Relaxed surfaces of Cu3SbSe3 (Pnma)

Miller indices refer to the conventional cell with roughly a = 7.9 Å, b = 10.4 Å, c = 6.8 Å. A slab's termination, or an adsorbate's site, needn't be the most stable one. Unless it was free, the lattice is the bulk crystal's, which may come from another functional.

A (100) slab (24 Cu, 8 Sb and 24 Se atoms), relaxed in r2SCAN+rVV10:
56
Lattice="6.7468 0 0 0 10.5654 0 0 0 30.144" pbc="T T F"
Se 5.729 7.924 7.141
Se 2.279 5.857 8.313
Cu 4.776 6.165 8.343
Cu 4.776 9.683 8.343
Se 2.279 9.991 8.313
Sb 3.717 2.641 9.099
Sb 0.659 7.924 9.081
Cu 3.293 7.924 9.064
Se 5.59 0.827 9.734
Se 5.59 4.455 9.734
Cu 1.899 0.561 10.304
Cu 1.899 4.721 10.304
Cu 0.221 2.641 10.578
Se 4.222 7.924 11.317
Se 2.449 2.641 11.363
Cu 5.222 5.765 11.734
Cu 5.222 10.083 11.734
Se 0.997 5.845 12.305
Se 0.997 10.003 12.305
Cu 6.38 7.924 12.627
Sb 5.924 2.641 13.087
Sb 2.399 7.924 13.202
Se 4.396 0.568 13.765
Cu 3.07 2.641 13.825
Se 4.396 4.715 13.765
Cu 1.761 0.494 14.307
Cu 1.761 4.789 14.307
Se 0.895 2.641 15.059
Se 5.851 7.924 15.085
Cu 4.985 5.777 15.837
Cu 4.985 10.071 15.837
Cu 3.677 7.924 16.319
Se 2.35 5.85 16.379
Se 2.35 9.998 16.379
Sb 4.348 2.641 16.942
Sb 0.823 7.924 17.057
Cu 0.367 2.641 17.517
Se 5.749 0.562 17.839
Se 5.749 4.721 17.839
Cu 1.525 0.482 18.41
Cu 1.525 4.801 18.41
Se 2.525 2.641 18.827
Se 4.298 7.924 18.781
Cu 6.525 7.924 19.566
Cu 4.848 5.844 19.84
Cu 4.848 10.004 19.84
Se 1.157 6.11 20.411
Se 1.157 9.738 20.411
Sb 3.03 7.924 21.045
Cu 3.454 2.641 21.08
Sb 6.088 2.641 21.063
Se 4.468 0.574 21.831
Cu 1.971 0.882 21.801
Cu 1.971 4.4 21.801
Se 4.468 4.708 21.831
Se 1.018 2.641 23.003

A (100) slab (24 Cu, 8 Sb and 24 Se atoms), relaxed in r2SCAN+rVV10:
56
Lattice="6.7468 0 0 0 10.5654 0 0 0 30.2255" pbc="T T F"
Sb 5.891 2.641 7.054
Se 4.388 0.494 7.798
Se 4.388 4.788 7.798
Cu 3.757 2.641 8.495
Cu 2.238 0.819 8.872
Cu 2.238 4.464 8.872
Se 5.715 7.924 8.898
Se 0.769 2.641 9.084
Cu 5.148 5.821 9.857
Cu 5.148 10.027 9.857
Se 2.253 6.119 10.508
Se 2.253 9.729 10.508
Cu 3.91 7.924 10.655
Sb 0.36 7.924 11.039
Sb 4.057 2.641 11.173
Cu 0.262 2.641 11.523
Se 5.632 0.609 11.837
Se 5.632 4.674 11.837
Cu 1.537 0.517 12.298
Cu 1.537 4.766 12.298
Se 2.288 2.641 13.086
Se 4.262 7.924 13.163
Cu 5.099 5.809 13.921
Cu 5.099 10.039 13.921
Se 0.943 5.902 14.385
Se 0.943 9.946 14.385
Cu 6.282 7.924 14.724
Sb 5.873 2.641 15.146
Sb 2.5 7.924 15.079
Cu 2.909 2.641 15.502
Se 4.317 0.62 15.84
Se 4.317 4.663 15.84
Cu 1.726 0.527 16.304
Cu 1.726 4.756 16.304
Se 0.888 2.641 17.062
Se 5.661 7.924 17.14
Cu 4.911 5.8 17.927
Cu 4.911 10.048 17.927
Se 2.258 5.892 18.389
Se 2.258 9.956 18.389
Cu 3.636 7.924 18.702
Sb 0.683 7.924 19.053
Sb 3.734 2.641 19.187
Cu 0.537 2.641 19.57
Se 5.626 0.836 19.718
Se 5.626 4.447 19.718
Cu 1.775 0.539 20.368
Cu 1.775 4.744 20.368
Se 4.143 7.924 21.142
Se 2.342 2.641 21.327
Cu 5.612 6.102 21.353
Cu 5.612 9.746 21.353
Cu 0.384 7.924 21.73
Se 1.015 5.777 22.427
Se 1.015 10.071 22.427
Sb 2.517 7.924 23.171

A (110) slab (24 Cu, 8 Sb and 24 Se atoms), relaxed in r2SCAN+rVV10 with the first 20 atoms held:
56
Lattice="6.7468 0 0 0 13.239 0 0 0 27.6369" pbc="T T F"
Se 1.041 7.471 11.699
Se 4.332 5.131 11.947
Se 0.958 11.695 11.875
Se 4.415 9.355 12.123
Cu 1.82 9.553 12.529
Se 5.705 1.739 12.875
Cu 1.554 2.076 13.176
Cu 6.388 6.089 13.216
Sb 2.594 6.302 13.499
Sb 4.153 12.927 13.507
Cu 5.193 3.914 13.829
Cu 0.359 13.141 13.789
Se 1.041 4.251 14.13
Cu 4.927 9.677 14.476
Se 2.332 9.875 14.882
Se 2.415 0.86 15.058
Se 5.788 7.534 15.131
Se 5.705 11.758 15.306
Cu 1.554 11.956 15.712
Se 4.415 4.143 16.058
Sb 3.609 7.673 7.483
Se 5.672 2.825 8.63
Se 2.092 4.96 8.591
Se 2.203 9.451 8.642
Se 5.784 7.356 8.848
Cu 4.071 5.891 9.448
Cu 1.806 7.207 9.359
Se 4.525 12.675 9.524
Cu 3.81 3.513 9.944
Sb 5.922 10.587 10.25
Sb 0.412 3.835 10.396
Cu 3.135 10.571 10.502
Cu 5.316 1.484 10.563
Cu 2.525 12.923 10.675
Se 2.243 2.017 10.918
Cu 5.263 7.28 11.26
Cu 1.824 4.818 16.292
Cu 3.777 8.424 16.33
Cu 2.788 2.574 16.677
Sb 0.679 8.813 16.713
Sb 5.737 1.917 16.777
Cu 5.077 6.24 17.091
Se 2.252 6.812 17.519
Cu 5.309 12.276 17.691
Se 4.065 10.221 18.149
Se 1.037 12.216 18.112
Se 0.964 3.001 18.159
Cu 0.489 5.327 18.307
Cu 2.274 0.97 18.401
Cu 4.814 8.135 18.737
Se 4.543 0.968 18.873
Cu 6.392 10.113 18.865
Cu 0.455 7.602 19.348
Se 5.371 6.041 19.491
Sb 2.543 11.215 20.043
Se 0.917 9.384 20.77

A (230) slab (48 Cu, 16 Sb and 48 Se atoms), relaxed in r2SCAN+rVV10 with the first 56 atoms held:
112
Lattice="6.7468 0 0 0 31.9265 0 0 0 26.1537" pbc="T T F"
Cu 3.732 11.438 10.859
Cu 6.388 27.402 10.859
Se 2.415 3.692 11.067
Sb 0.78 11.704 11.094
Se 0.958 19.655 11.067
Sb 2.594 27.667 11.094
Se 4.415 7.109 11.392
Cu 5.193 15.206 11.378
Se 5.705 23.072 11.392
Cu 4.927 31.169 11.378
Cu 1.82 7.498 11.62
Cu 1.554 23.462 11.62
Se 1.041 15.481 11.737
Se 2.332 31.444 11.737
Se 5.705 1.448 11.777
Se 4.415 17.411 11.777
Cu 4.927 9.43 11.893
Cu 5.193 25.393 11.893
Cu 1.554 1.723 12.135
Se 2.332 9.82 12.121
Cu 1.82 17.686 12.135
Se 1.041 25.783 12.121
Sb 5.967 5.225 12.42
Se 4.332 13.237 12.447
Sb 4.153 21.188 12.42
Se 5.788 29.2 12.447
Cu 3.015 5.49 12.654
Cu 0.359 21.453 12.654
Cu 6.388 14.429 13.499
Cu 3.732 30.392 13.499
Se 0.958 6.682 13.707
Sb 2.594 14.694 13.734
Se 2.415 22.645 13.707
Sb 0.78 30.657 13.734
Cu 5.193 2.233 14.018
Se 5.705 10.099 14.032
Cu 4.927 18.196 14.018
Se 4.415 26.062 14.032
Cu 1.554 10.489 14.261
Cu 1.82 26.452 14.261
Se 1.041 2.508 14.377
Se 4.415 4.438 14.417
Se 2.332 18.471 14.377
Se 5.705 20.401 14.417
Cu 5.193 12.42 14.533
Cu 4.927 28.384 14.533
Cu 1.82 4.713 14.775
Se 1.041 12.81 14.762
Cu 1.554 20.676 14.775
Se 2.332 28.773 14.762
Se 4.332 0.264 15.087
Sb 4.153 8.215 15.06
Se 5.788 16.227 15.087
Sb 5.967 24.178 15.06
Cu 0.359 8.48 15.294
Cu 3.015 24.444 15.294
Sb 3.677 14.982 7.505
Sb 6.443 30.945 7.505
Se 1.171 0.869 8.386
Se 2.202 16.832 8.386
Se 5.647 4.055 8.514
Se 4.473 20.018 8.514
Se 2.197 12.381 9.001
Se 5.815 14.871 8.973
Se 1.177 28.344 9.001
Se 4.305 30.834 8.973
Se 1.3 7.04 9.32
Se 2.074 23.003 9.32
Cu 1.807 14.742 9.46
Cu 1.566 30.705 9.46
Cu 0.952 4.732 9.627
Cu 2.422 20.695 9.627
Sb 4.159 2.251 9.711
Cu 5.699 6.095 9.68
Se 5.66 10.529 9.727
Sb 5.961 18.214 9.711
Cu 4.421 22.059 9.68
Se 4.46 26.492 9.727
Cu 4.086 13.558 9.755
Cu 6.034 29.521 9.755
Cu 0.207 2.407 9.938
Cu 3.167 18.371 9.938
Cu 6.407 8.388 10.136
Cu 3.713 24.351 10.136
Cu 3.033 11.531 16.018
Cu 0.34 27.494 16.018
Cu 6.54 1.548 16.216
Cu 3.58 17.511 16.216
Sb 2.588 1.705 16.442
Cu 0.713 6.361 16.399
Se 2.287 9.39 16.426
Sb 0.785 17.668 16.442
Cu 2.66 22.324 16.399
Se 1.087 25.353 16.426
Cu 2.326 13.823 16.474
Cu 4.325 15.187 16.526
Cu 1.048 29.787 16.474
Cu 5.795 31.15 16.526
Cu 5.18 5.176 16.694
Cu 4.94 21.14 16.694
Se 4.673 12.879 16.833
Se 5.447 28.842 16.833
Se 2.442 5.048 17.18
Se 5.57 7.538 17.152
Se 0.931 21.011 17.18
Se 4.55 23.501 17.152
Se 2.274 15.864 17.64
Se 1.1 31.827 17.64
Se 5.576 3.087 17.768
Se 4.544 19.05 17.768
Sb 0.304 4.937 18.648
Sb 3.07 20.9 18.648
